Relaxed surfaces of Ti3CN2 (P-3m1)

Miller indices refer to the conventional cell with roughly a = 3.0 Å, c = 7.4 Å. A slab's termination, or an adsorbate's site, needn't be the most stable one. Unless it was free, the lattice is the bulk crystal's, which may come from another functional.

A (10-12) slab (4 C, 8 N and 12 Ti atoms), relaxed in RPBE:
24
Lattice="3.0417 0 0 0 9.1325 0 0 0 21.1896" pbc="T T F"
C 0 3.06 7.308
N 0 9.091 7.34
N 0 6.129 7.37
Ti 1.521 1.533 7.454
Ti 1.521 4.562 7.498
Ti 1.521 7.615 7.523
C 1.521 1.528 9.487
N 1.521 4.584 9.484
N 1.521 7.604 9.487
Ti 0 0.027 9.559
Ti 0 3.035 9.551
Ti 0 6.084 9.575
Ti 1.521 1.507 11.631
Ti 1.521 4.582 11.615
Ti 1.521 7.632 11.639
C 0 0.006 11.703
N 0 3.063 11.702
N 0 6.083 11.705
Ti 0 0.001 13.735
Ti 0 3.052 13.666
Ti 0 6.105 13.692
N 1.521 1.576 13.849
N 1.521 4.538 13.82
C 1.521 7.607 13.882

A (10-12) slab with H added as an adsorbate (8 C, 1 H, 16 N and 24 Ti atoms), relaxed in RPBE with the first 24 atoms held:
49
Lattice="6.0835 0 0 0 9.1325 0 0 0 21.1896" pbc="T T F"
C 0 3.06 6.058
C 3.042 3.06 6.058
N 0 6.129 6.12
N 3.042 6.129 6.12
N 0 9.091 6.09
N 3.042 9.091 6.09
Ti 1.521 1.533 6.204
Ti 4.563 1.533 6.204
Ti 1.521 4.562 6.248
Ti 4.563 4.562 6.248
Ti 1.521 7.615 6.273
Ti 4.563 7.615 6.273
C 1.521 1.528 8.237
C 4.563 1.528 8.237
N 1.521 4.584 8.234
N 4.563 4.584 8.234
N 1.521 7.604 8.237
N 4.563 7.604 8.237
Ti 0 0.027 8.309
Ti 3.042 0.027 8.309
Ti 0 3.035 8.301
Ti 3.042 3.035 8.301
Ti 0 6.084 8.325
Ti 3.042 6.084 8.325
C 0 0.009 10.448
C 3.041 0.009 10.448
Ti 1.521 1.508 10.373
Ti 4.563 1.511 10.365
N 0.001 3.064 10.443
N 3.041 3.064 10.443
Ti 1.521 4.586 10.351
Ti 4.562 4.588 10.355
N 0.001 6.084 10.445
N 3.04 6.084 10.445
Ti 1.521 7.636 10.379
Ti 4.563 7.633 10.377
Ti 0.009 3.057 12.406
Ti 3.032 3.057 12.406
Ti 3.081 6.06 12.413
Ti 6.044 6.06 12.413
Ti 3.079 0.041 12.46
Ti 6.046 0.041 12.46
N 1.521 1.582 12.6
N 4.563 1.566 12.606
N 1.521 4.532 12.573
N 4.563 4.545 12.591
C 4.563 7.606 12.619
C 1.521 7.604 12.727
H 1.517 7.664 13.849

A (10-12) slab with H added as an adsorbate (8 C, 1 H, 16 N and 24 Ti atoms), relaxed in RPBE with the first 24 atoms held:
49
Lattice="6.0835 0 0 0 9.1325 0 0 0 21.1896" pbc="T T F"
C 0 3.06 6.058
C 3.042 3.06 6.058
N 0 6.129 6.12
N 3.042 6.129 6.12
N 0 9.091 6.09
N 3.042 9.091 6.09
Ti 1.521 1.533 6.204
Ti 4.563 1.533 6.204
Ti 1.521 4.562 6.248
Ti 4.563 4.562 6.248
Ti 1.521 7.615 6.273
Ti 4.563 7.615 6.273
C 1.521 1.528 8.237
C 4.563 1.528 8.237
N 1.521 4.584 8.234
N 4.563 4.584 8.234
N 1.521 7.604 8.237
N 4.563 7.604 8.237
Ti 0 0.027 8.309
Ti 3.042 0.027 8.309
Ti 0 3.035 8.301
Ti 3.042 3.035 8.301
Ti 0 6.084 8.325
Ti 3.042 6.084 8.325
Ti 1.521 1.513 10.307
Ti 4.563 1.501 10.389
Ti 1.521 4.571 10.357
Ti 4.563 4.563 10.36
N -0.001 6.078 10.445
N 3.042 6.078 10.445
Ti 1.521 7.644 10.384
Ti 4.563 7.636 10.371
C 0.005 0.013 10.46
C 3.037 0.013 10.46
N 0.006 3.056 10.451
N 3.036 3.056 10.451
Ti 3.084 3.105 12.418
Ti 6.041 3.105 12.418
Ti 0.01 6.095 12.428
Ti 3.031 6.095 12.428
Ti 3.074 9.081 12.49
Ti 6.052 9.081 12.49
N 4.563 1.579 12.613
N 1.521 4.543 12.579
N 4.563 4.529 12.591
C 1.521 7.598 12.632
C 4.563 7.605 12.643
N 1.521 1.585 12.954
H 1.521 1.567 13.99
